Relaxed structures: C2/c V2Se9(110) on Fd-3m CoAl2O4(100)

1 cell of V2Se9(110) on 2 of CoAl2O4(100), with [001] along [001]; the film is strained by +2.2% and −4.5% in the plane and +0.5% along its normal. The learned potential PET-MAD placed the film on the substrate, for up to three pairs of terminations. DFT then relaxed up to 6 Å on each side of the interface, with the rest of the substrate held and the rest of the film rigid, and the same atoms of each slab alone.

The interface (36 Al, 18 Co, 72 O, 54 Se and 12 V atoms), relaxed in r2SCAN+rVV10:
192
Lattice="5.7049 5.7049 0 -5.7049 5.7049 0 0 0 57.6" pbc="T T F"
O -4.45 5.503 7.067
O 1.255 5.503 7.067
O -1.611 4.053 7.586
O -1.611 9.757 7.586
Al -0.076 4.783 7.734
Al -0.076 10.488 7.734
Co -2.994 5.496 8.226
Co 2.711 5.496 8.226
O -0.1 1.723 9.242
O -0.1 7.428 9.242
Al -1.519 2.963 9.281
Al -1.519 8.668 9.281
O 0.092 4.169 9.409
O -2.916 7.298 9.395
O 2.789 7.298 9.395
O 0.092 9.873 9.409
Al 1.334 2.791 9.632
O -3.001 4.104 9.645
O 2.704 4.104 9.645
Al 1.334 8.496 9.632
Co -0.002 0.186 10.451
Co -0.002 5.891 10.451
O -1.611 2.849 11.301
O -1.611 8.554 11.301
O 1.567 2.779 11.44
Al -2.827 7.115 11.44
Al 2.878 7.115 11.44
O 1.566 8.484 11.44
Al -2.87 4.267 11.478
Al 2.834 4.267 11.478
O -4.129 5.715 11.573
O -1.587 5.705 11.56
O 1.576 5.715 11.573
O 4.118 5.705 11.56
Co -0.073 2.852 12.483
Co -0.073 8.557 12.483
O -2.852 4.442 13.361
O 2.852 4.442 13.361
O -2.852 6.968 13.361
O 2.852 6.968 13.361
Al -4.279 5.705 13.476
Al -1.426 5.705 13.476
Al 1.426 5.705 13.476
Al 4.279 5.705 13.476
O 0 1.263 13.592
O 0 4.442 13.592
O 0 6.968 13.592
O 0 10.147 13.592
Co -2.852 2.852 14.485
Co 2.852 2.852 14.485
O -4.442 5.705 15.378
O -1.263 5.705 15.378
O 1.263 5.705 15.378
O 4.442 5.705 15.378
Al 0 1.426 15.493
Al 0 4.279 15.493
Al 0 7.131 15.493
Al 0 9.984 15.493
O -1.263 2.852 15.609
O 1.263 2.852 15.609
O -1.263 8.557 15.609
O 1.263 8.557 15.609
Co -2.852 5.705 16.502
Co 2.852 5.705 16.502
O 0 1.59 17.395
O 0 4.115 17.395
O 0 7.295 17.395
O 0 9.82 17.395
Al -1.426 2.852 17.51
Al 1.426 2.852 17.51
Al -1.426 8.557 17.51
Al 1.426 8.557 17.51
O -2.852 4.115 17.626
O 2.852 4.115 17.626
O -2.852 7.295 17.626
O 2.852 7.295 17.626
Co 0 0 18.519
Co 0 5.705 18.519
O -1.59 2.852 19.412
O 1.59 2.852 19.412
O -1.59 8.557 19.412
O 1.59 8.557 19.412
Al -2.852 4.279 19.527
Al 2.852 4.279 19.527
Al -2.852 7.131 19.527
Al 2.852 7.131 19.527
O -4.115 5.705 19.643
O -1.59 5.705 19.643
O 1.59 5.705 19.643
O 4.115 5.705 19.643
Co 0.006 2.803 20.534
Co -0.003 8.485 20.537
O -2.849 4.44 21.392
O 2.841 6.928 21.444
O -2.839 6.996 21.44
O 2.85 4.418 21.46
Al -4.253 5.732 21.536
Al -1.425 5.72 21.539
O -0.013 4.438 21.59
Al 1.417 5.683 21.59
Al 4.279 5.652 21.565
O 0.059 10.115 21.604
O -0.038 1.207 21.651
O 0.021 6.958 21.749
Co 2.812 8.552 22.41
Co 2.791 2.858 22.692
Al -0.069 4.165 23.433
O -4.344 5.647 23.421
O -1.31 5.569 23.389
Al 0.155 9.956 23.423
O 1.064 2.79 23.509
O 4.49 5.625 23.486
Al -0.014 1.356 23.576
O 1.194 5.614 23.577
O -1.111 8.67 23.638
O -1.41 2.798 23.763
Al -0.084 7.017 23.753
O 1.366 8.491 23.883
Co 2.83 5.389 24.763
Co -2.632 5.857 24.837
Al 2.867 8.53 24.991
O -0.999 7.009 25.432
Al -1.57 8.653 25.444
O 2.647 3.729 25.584
O -2.792 4.3 25.83
O 3.104 7 25.8
Se 0.685 0.953 26.059
Se -0.542 3.831 26.857
Se -0.253 10.344 26.882
V 4.274 7.049 27.3
Se 1.303 3.541 28.399
Se 2.653 8.489 28.63
Se -0.403 6.592 28.83
Se -2.623 6.006 28.918
Se 3.002 6.238 29.221
Se 0.03 1.774 29.411
V -0.931 4.171 29.394
Se -2.264 8.867 31.028
Se 0.095 9.903 31.004
V -1.478 6.418 31.136
Se 0.245 4.595 31.611
Se -1.952 3.956 31.713
Se 0.651 7.789 31.883
Se -3.766 6.965 32.048
Se 3.825 6.019 33.158
V -0.987 9.343 33.232
Se -2.019 6.93 33.624
Se 2.632 4.442 34.348
Se 1.094 10.237 34.318
Se 0.045 2.048 35.05
V 4.713 5.335 35.436
Se -0.095 8.659 35.51
Se 1.788 2.049 36.631
Se 3.127 6.951 36.759
Se 0.096 5.069 36.921
Se -2.115 4.464 36.977
V -0.466 2.66 37.564
Se -5.412 5.869 37.644
Se 3.633 4.828 37.658
Se -1.71 7.336 39.104
Se 0.654 8.363 39.087
V -0.958 4.837 39.193
Se -1.516 2.429 39.843
Se 0.695 3.034 39.781
Se 1.162 6.251 39.998
Se -3.208 5.444 40.131
Se 4.385 4.545 41.242
V -0.427 7.868 41.316
Se -1.46 5.455 41.707
Se -2.513 8.672 42.432
Se 1.654 8.762 42.402
Se -5.1 6.278 43.134
V -0.432 9.565 43.52
Se 0.465 7.184 43.593
Se -3.357 6.279 44.715
Se 3.687 5.476 44.843
Se -1.572 2.932 45.037
Se 0.63 3.578 45.097
V 0.086 1.145 45.648
Se 0.824 10.065 45.712
Se -1.51 9.093 45.787
Se -1.314 5.873 46.913
V -0.509 3.269 47.299
Se 1.866 6.868 47.71
Se 1.276 1.514 47.826
Se 4.764 6.591 47.928
Se -2.924 3.705 48.158
Se 1.563 4.582 48.453
V -0.227 6.197 48.874
Se -0.369 8.54 49.449
Se -1.141 3.879 49.686
Se -1.697 7.049 50.592

The strained slab of C2/c V2Se9(110) alone (54 Se and 12 V atoms), relaxed in r2SCAN+rVV10:
66
Lattice="5.7049 5.7049 0 -5.7049 5.7049 0 0 0 38.4" pbc="T T F"
Se 0.313 0.537 7.014
Se -0.31 3.602 7.828
Se -0.915 10.39 8.178
V -1.213 1.322 8.702
Se 2.707 8.665 9.053
Se 1.518 3.76 9.318
Se -0.518 6.551 9.588
Se 2.349 6.271 9.659
Se -2.744 5.93 9.807
V -0.895 4.134 10.194
Se -0.187 1.606 10.703
Se -2.255 8.811 11.844
Se 0.099 9.823 11.776
V -1.525 6.337 11.912
Se 0.16 4.554 12.426
Se -2.05 3.9 12.456
Se 0.642 7.703 12.635
Se -3.769 6.924 12.897
Se 3.868 5.962 13.944
V -0.944 9.285 14.018
Se -1.976 6.872 14.409
Se 2.675 4.384 15.134
Se 1.137 10.179 15.104
Se 0.088 1.99 15.836
V 4.756 5.277 16.222
Se -0.052 8.601 16.296
Se 1.831 1.991 17.417
Se 3.17 6.893 17.545
Se 0.139 5.011 17.707
Se -2.072 4.406 17.762
V -0.423 2.602 18.35
Se 3.676 4.77 18.444
Se -5.369 5.811 18.43
Se -1.667 7.278 19.89
Se 0.696 8.305 19.873
V -0.915 4.779 19.979
Se -1.474 2.371 20.629
Se 0.738 2.977 20.567
Se 1.205 6.194 20.784
Se -3.165 5.386 20.916
Se 4.428 4.487 22.027
V -0.384 7.81 22.102
Se -1.417 5.397 22.493
Se -2.47 8.614 23.218
Se 1.697 8.704 23.188
Se -5.057 6.22 23.919
V -0.389 9.507 24.305
Se 0.508 7.126 24.379
Se -3.314 6.221 25.501
Se 3.729 5.418 25.629
Se -1.529 2.874 25.823
Se 0.673 3.52 25.883
V 0.129 1.087 26.433
Se 0.867 10.007 26.498
Se -1.467 9.035 26.573
Se -1.271 5.815 27.699
V -0.467 3.211 28.085
Se 1.909 6.81 28.496
Se 1.319 1.456 28.612
Se 4.807 6.533 28.714
Se -2.881 3.647 28.944
Se 1.606 4.524 29.239
V -0.184 6.139 29.66
Se -0.326 8.482 30.234
Se -1.099 3.821 30.471
Se -1.654 6.991 31.378

The interface (36 Al, 18 Co, 72 O, 54 Se and 12 V atoms), relaxed in r2SCAN+rVV10:
192
Lattice="5.7049 5.7049 0 -5.7049 5.7049 0 0 0 57.6" pbc="T T F"
O -4.49 5.287 6.89
O 1.215 5.287 6.89
O -1.497 3.502 7.38
O -1.497 9.207 7.38
Al -0.114 4.462 7.469
Al -0.114 10.167 7.469
Co -3.336 5.655 8.279
Co 2.369 5.655 8.279
Al -1.513 2.875 9.102
Al -1.513 8.58 9.102
O -0.05 1.711 9.189
O 0.076 4.184 9.243
O -0.05 7.416 9.189
O 0.076 9.889 9.243
O -2.946 7.283 9.311
O 2.759 7.283 9.311
Al 1.321 2.836 9.53
O -2.967 4.114 9.467
O 2.737 4.114 9.467
Al 1.321 8.541 9.53
Co -0.013 0.146 10.31
Co -0.013 5.851 10.31
O -1.621 2.843 11.172
O -1.621 8.548 11.172
O 1.577 2.819 11.317
Al -2.849 4.276 11.332
Al 2.855 4.276 11.332
Al -2.837 7.123 11.332
Al 2.868 7.123 11.332
O 1.577 8.524 11.317
O -4.123 5.716 11.44
O -1.588 5.707 11.431
O 1.582 5.716 11.44
O 4.117 5.707 11.431
Co -0.079 2.852 12.348
Co -0.079 8.557 12.348
O -2.852 4.442 13.229
O 2.852 4.442 13.229
O -2.852 6.968 13.229
O 2.852 6.968 13.229
Al -4.279 5.705 13.345
Al -1.426 5.705 13.345
Al 1.426 5.705 13.345
Al 4.279 5.705 13.345
O 0 1.263 13.46
O 0 4.442 13.46
O 0 6.968 13.46
O 0 10.147 13.46
Co -2.852 2.852 14.353
Co 2.852 2.852 14.353
O -4.442 5.705 15.246
O -1.263 5.705 15.246
O 1.263 5.705 15.246
O 4.442 5.705 15.246
Al 0 1.426 15.361
Al 0 4.279 15.361
Al 0 7.131 15.361
Al 0 9.984 15.361
O -1.263 2.852 15.477
O 1.263 2.852 15.477
O -1.263 8.557 15.477
O 1.263 8.557 15.477
Co -2.852 5.705 16.37
Co 2.852 5.705 16.37
O 0 1.59 17.263
O 0 4.115 17.263
O 0 7.295 17.263
O 0 9.82 17.263
Al -1.426 2.852 17.378
Al 1.426 2.852 17.378
Al -1.426 8.557 17.378
Al 1.426 8.557 17.378
O -2.852 4.115 17.494
O 2.852 4.115 17.494
O -2.852 7.295 17.494
O 2.852 7.295 17.494
Co 0 0 18.387
Co 0 5.705 18.387
O -1.59 2.852 19.28
O 1.59 2.852 19.28
O -1.59 8.557 19.28
O 1.59 8.557 19.28
Al -2.852 4.279 19.395
Al 2.852 4.279 19.395
Al -2.852 7.131 19.395
Al 2.852 7.131 19.395
O -4.115 5.705 19.511
O -1.59 5.705 19.511
O 1.59 5.705 19.511
O 4.115 5.705 19.511
Co 0 2.776 20.39
Co 0.004 8.507 20.427
O 2.871 4.411 21.305
O -2.875 4.464 21.306
O -2.85 6.992 21.331
O 2.845 6.968 21.298
O -0.011 4.436 21.409
Al -4.281 5.736 21.443
Al -1.44 5.719 21.436
Al 1.439 5.682 21.368
Al 4.292 5.74 21.406
O -0.004 10.155 21.487
O 0.016 1.247 21.563
O 0.011 6.92 21.574
Co 2.714 8.576 22.429
Co 2.769 2.822 22.518
Al -0.02 4.179 23.194
O 1.352 5.515 23.285
O -1.244 5.64 23.333
O 4.442 5.705 23.289
Al 0.023 9.95 23.308
O 1.066 8.514 23.408
O -1.333 2.936 23.485
O -4.466 5.673 23.469
O 1.14 2.846 23.555
Al 0.22 6.92 23.567
Al -0.031 1.402 23.688
O -1.474 8.943 23.928
Co 2.963 4.882 24.174
Co -2.875 5.683 24.755
Al -1.717 2.863 25.253
O -0.036 6.934 25.296
O -0.632 1.539 25.43
Al -1.279 8.048 25.51
O -2.844 4.047 25.651
O -2.848 7.383 25.951
Se 2.944 5.107 26.501
Se 0.07 3.754 26.928
Se -0.868 9.639 27.262
V 2.418 2.813 27.416
Se 0.156 5.596 28.489
Se 0.891 1.212 28.687
Se -2.886 3.948 28.916
Se 3.351 7.424 29.041
Se -2.625 7.3 29.449
V -0.48 3.369 29.475
Se 1.918 4.255 29.556
Se 0.494 7.817 31.123
Se -0.524 10.181 31.129
V -2.752 2.884 31.246
Se -0.898 4.584 31.682
Se -0.294 2.377 31.808
Se -4.117 5.012 32.012
Se 2.395 6.304 32.164
Se -2.369 8.189 33.272
V 0.013 9.081 33.347
Se 2.426 8.049 33.738
Se 4.823 5.458 34.432
Se -0.791 6.996 34.462
Se 1.603 4.409 35.164
V -1.684 9.077 35.55
Se 0.696 9.974 35.624
Se 1.602 6.152 36.745
Se -3.3 7.49 36.874
Se -1.418 4.46 37.035
Se -0.813 2.248 37.091
V 0.99 3.898 37.679
Se 3.486 4.657 37.758
Se -1.178 7.997 37.772
Se -4.713 5.017 39.202
Se 2.02 8.358 39.218
V -1.186 3.405 39.307
Se 0.616 5.059 39.896
Se 1.221 2.847 39.957
Se -2.601 5.526 40.113
Se 3.912 6.861 40.245
Se -0.894 8.749 41.356
V 1.488 9.641 41.431
Se -1.804 2.904 41.822
Se -5.112 6.017 42.516
Se 0.684 7.555 42.546
Se 3.078 4.969 43.248
V -0.209 9.636 43.634
Se -3.534 4.829 43.708
Se 3.077 6.712 44.829
Se -1.825 8.05 44.958
Se 0.719 2.792 45.152
Se 0.073 4.993 45.211
V 2.506 4.45 45.762
Se 4.995 5.188 45.827
Se 0.263 8.558 45.902
Se -2.223 3.05 47.027
V 0.382 3.854 47.414
Se -3.217 6.23 47.825
Se 2.137 5.64 47.941
Se 2.765 3.423 48.042
Se -0.054 1.44 48.272
Se -0.932 5.927 48.567
V -2.546 4.136 48.989
Se 0.816 9.7 49.563
Se -0.228 3.222 49.8
Se 2.307 8.371 50.707
